Relaxed structures: R-3m KYS2(10-11) on Fd-3m C(100)

2 cells of KYS2(10-11) on 9 of C(100), with [01-1-1] along [011]; the film is strained by +0.9% and −4.7% in the plane and +1.1% along its normal. The learned potential PET-MAD placed the film on the substrate, for up to three pairs of terminations. DFT then relaxed up to 6 Å on each side of the interface, with the rest of the substrate held and the rest of the film rigid, and the same atoms of each slab alone.

The interface (144 C, 18 H, 12 K, 24 S and 12 Y atoms), relaxed in r2SCAN+rVV10:
210
Lattice="-7.5494 0 0 -2.5165 -7.5494 0 0 0 50.4" pbc="T T F"
H -7.795 -6.29 7.244
H -5.279 -6.29 7.244
H -2.762 -6.29 7.244
H -7.795 -3.773 7.244
H -5.279 -3.773 7.244
H -2.762 -3.773 7.244
H -7.795 -1.257 7.244
H -5.279 -1.257 7.244
H -2.762 -1.257 7.244
H -8.911 -6.294 8.009
H -6.395 -6.294 8.009
H -3.878 -6.294 8.009
H -6.395 -3.777 8.009
H -3.878 -3.777 8.009
H -1.362 -3.777 8.009
H -6.395 -1.261 8.009
H -3.878 -1.261 8.009
H -1.362 -1.261 8.009
C -7.401 -6.29 8.261
C -4.884 -6.29 8.261
C -2.368 -6.29 8.261
C -7.401 -3.774 8.261
C -4.884 -3.774 8.261
C -2.368 -3.774 8.261
C -7.401 -1.257 8.261
C -4.884 -1.257 8.261
C -2.368 -1.257 8.261
C -7.554 -5.032 9.095
C -5.038 -5.032 9.095
C -2.522 -5.032 9.095
C -7.554 -2.516 9.095
C -5.038 -2.516 9.095
C -2.522 -2.516 9.095
C -5.038 0.001 9.095
C -2.522 0.001 9.095
C -0.005 0.001 9.095
C -8.809 -5.032 9.995
C -6.293 -5.032 9.995
C -3.776 -5.032 9.995
C -6.293 -2.516 9.995
C -3.776 -2.516 9.995
C -1.26 -2.516 9.995
C -6.293 0 9.995
C -3.776 0 9.995
C -1.26 0 9.995
C -8.807 -6.291 10.878
C -6.291 -6.291 10.878
C -3.774 -6.291 10.878
C -6.291 -3.775 10.878
C -3.774 -3.775 10.878
C -1.258 -3.775 10.878
C -6.291 -1.258 10.878
C -3.774 -1.258 10.878
C -1.258 -1.258 10.878
C -7.55 -6.291 11.766
C -5.033 -6.291 11.766
C -2.517 -6.291 11.766
C -7.55 -3.775 11.766
C -5.033 -3.775 11.766
C -2.517 -3.775 11.766
C -7.549 -1.259 11.766
C -5.033 -1.259 11.766
C -2.517 -1.259 11.766
C -7.549 -5.033 12.652
C -5.033 -5.033 12.652
C -2.517 -5.033 12.652
C -7.549 -2.517 12.652
C -5.033 -2.517 12.652
C -2.517 -2.517 12.652
C -5.033 0 12.652
C -2.517 0 12.652
C 0 0 12.652
C -8.808 -5.033 13.541
C -6.291 -5.033 13.541
C -3.775 -5.033 13.541
C -6.291 -2.517 13.541
C -3.775 -2.517 13.541
C -1.258 -2.517 13.541
C -6.291 0 13.541
C -3.775 0 13.541
C -1.258 0 13.541
C -8.808 -6.291 14.431
C -6.291 -6.291 14.431
C -3.775 -6.291 14.431
C -6.291 -3.775 14.431
C -3.775 -3.775 14.431
C -1.258 -3.775 14.431
C -6.291 -1.258 14.431
C -3.775 -1.258 14.431
C -1.258 -1.258 14.431
C -7.549 -6.291 15.321
C -5.033 -6.291 15.321
C -2.517 -6.291 15.321
C -7.549 -3.775 15.321
C -5.033 -3.775 15.321
C -2.517 -3.775 15.321
C -7.549 -1.258 15.321
C -5.033 -1.258 15.321
C -2.517 -1.258 15.321
C -7.549 -5.033 16.21
C -5.033 -5.033 16.21
C -2.517 -5.033 16.21
C -7.549 -2.517 16.21
C -5.033 -2.517 16.21
C -2.517 -2.517 16.21
C -5.033 0 16.21
C -2.517 0 16.21
C 0 0 16.21
C -8.808 -5.033 17.1
C -6.291 -5.033 17.1
C -3.775 -5.033 17.1
C -6.291 -2.517 17.1
C -3.775 -2.517 17.1
C -1.258 -2.517 17.1
C -6.291 0 17.1
C -3.775 0 17.1
C -1.258 0 17.1
C -8.808 -6.287 17.976
C -6.286 -6.304 17.989
C -3.776 -6.275 18.006
C -6.279 -3.778 17.971
C -3.774 -3.777 18.023
C -1.269 -3.771 17.974
C -6.292 -1.259 17.97
C -3.767 -1.272 18
C -1.261 -1.249 17.994
C -7.553 -6.312 18.839
C -7.553 -3.774 18.794
C -7.55 -1.233 18.847
C -5.033 -6.297 18.924
C -2.512 -6.24 18.889
C -5.038 -3.791 18.92
C -2.507 -3.764 18.937
C -5.036 -1.3 18.857
C -2.506 -1.263 18.939
C -7.558 -5.015 19.644
C -7.553 -2.532 19.648
C -2.494 -7.459 19.731
C -5.044 -0.088 19.71
C -5.054 -5.055 19.836
C -5.057 -2.527 19.8
C -2.503 -0.001 19.839
C -2.49 -5.002 19.858
C -2.483 -2.517 19.864
C -6.39 -5.041 20.627
C -6.376 -2.531 20.607
C -6.276 -0.001 20.637
C -3.707 -7.488 20.747
C -8.701 -5.007 20.672
C -1.137 -2.533 20.704
C -3.834 -0.027 20.693
C -3.796 -5.035 20.807
C -3.81 -2.525 20.762
C -8.285 -6.3 21.331
C -6.864 -6.307 21.314
C -6.784 -1.261 21.313
C -6.679 -3.78 21.441
C -0.649 -1.248 21.356
C -3.775 -1.249 21.517
C -3.707 -6.279 21.644
C -8.331 -3.781 21.574
C -3.85 -3.757 21.665
S -5.321 -3.671 22.735
S -3.265 -1.26 23.147
Y -2.237 -3.825 23.561
Y -0.837 0 23.67
K -6.47 -6.068 23.859
S -9.124 -6.068 24.949
S -7.873 -2.355 24.86
K -5.167 -1.093 25.608
K -6.223 -4.423 26.115
S -4.806 -7.133 26.249
S -3.499 -3.397 26.399
Y -1.446 -1.963 27.333
Y -2.684 -5.751 27.395
S -8.061 -4.363 28.336
S -6.803 -0.588 28.336
K -6.527 -6.796 29.145
K -5.269 -3.021 29.145
S -3.731 -5.451 29.951
S -2.473 -1.677 29.951
Y -1.548 -4.036 30.884
Y -0.29 -0.261 30.884
S -8.173 -6.391 31.818
S -6.915 -2.617 31.818
K -5.381 -5.05 32.627
K -4.123 -1.275 32.627
S -3.843 -7.48 33.433
S -2.585 -3.705 33.433
Y -9.21 -6.064 34.366
Y -7.951 -2.289 34.366
S -7.027 -4.645 35.301
S -5.768 -0.87 35.301
K -5.493 -7.078 36.109
K -4.234 -3.303 36.109
S -2.697 -5.733 36.916
S -1.439 -1.959 36.916
Y -8.069 -4.347 37.848
Y -6.83 -0.572 37.852
S -7.091 -6.758 38.69
S -5.818 -2.967 38.691
K -4.249 -5.384 39.703
K -3.038 -1.658 39.688
S -1.447 -4.073 40.406
S -0.258 -0.335 40.47
Y -8.002 -6.481 41.164
Y -6.668 -2.755 41.193
S -6.055 -5.078 42.269
S -4.822 -1.228 42.307
K -2.149 -0.047 43.177

The strained slab of R-3m KYS2(10-11) alone (12 K, 24 S and 12 Y atoms), relaxed in r2SCAN+rVV10:
48
Lattice="-7.5494 0 0 -2.5165 -7.5494 0 0 0 34.56" pbc="T T F"
K -7.279 -6.316 6.724
S -4.614 -5.129 7.605
S -3.378 -1.286 7.633
Y -3.954 -7.431 8.747
Y -2.761 -3.608 8.726
S -9.18 -6.027 9.432
S -7.992 -2.289 9.499
K -6.401 -4.707 10.222
K -5.198 -0.988 10.196
S -4.863 -7.152 11.216
S -3.622 -3.395 11.217
Y -2.611 -5.792 12.067
Y -1.37 -2.016 12.068
S -8 -4.401 12.992
S -6.742 -0.627 12.992
K -6.466 -6.834 13.801
K -5.208 -3.059 13.801
S -3.671 -5.49 14.608
S -2.412 -1.715 14.608
Y -1.488 -4.074 15.54
Y -0.23 -0.299 15.54
S -8.112 -6.43 16.475
S -6.854 -2.655 16.475
K -5.32 -5.088 17.283
K -4.062 -1.313 17.283
S -3.783 -7.518 18.09
S -2.524 -3.743 18.09
Y -9.149 -6.102 19.023
Y -7.891 -2.328 19.023
S -6.966 -4.683 19.957
S -5.708 -0.909 19.957
K -5.432 -7.116 20.765
K -4.174 -3.341 20.765
S -2.636 -5.772 21.572
S -1.378 -1.997 21.572
Y -8.009 -4.385 22.504
Y -6.769 -0.61 22.508
S -7.031 -6.796 23.347
S -5.757 -3.005 23.347
K -2.978 -1.696 24.344
K -4.188 -5.422 24.36
S -1.386 -4.111 25.062
S -0.198 -0.373 25.126
Y -7.942 -6.52 25.821
Y -6.608 -2.794 25.849
S -5.994 -5.116 26.925
S -4.762 -1.266 26.963
K -2.089 -0.085 27.833
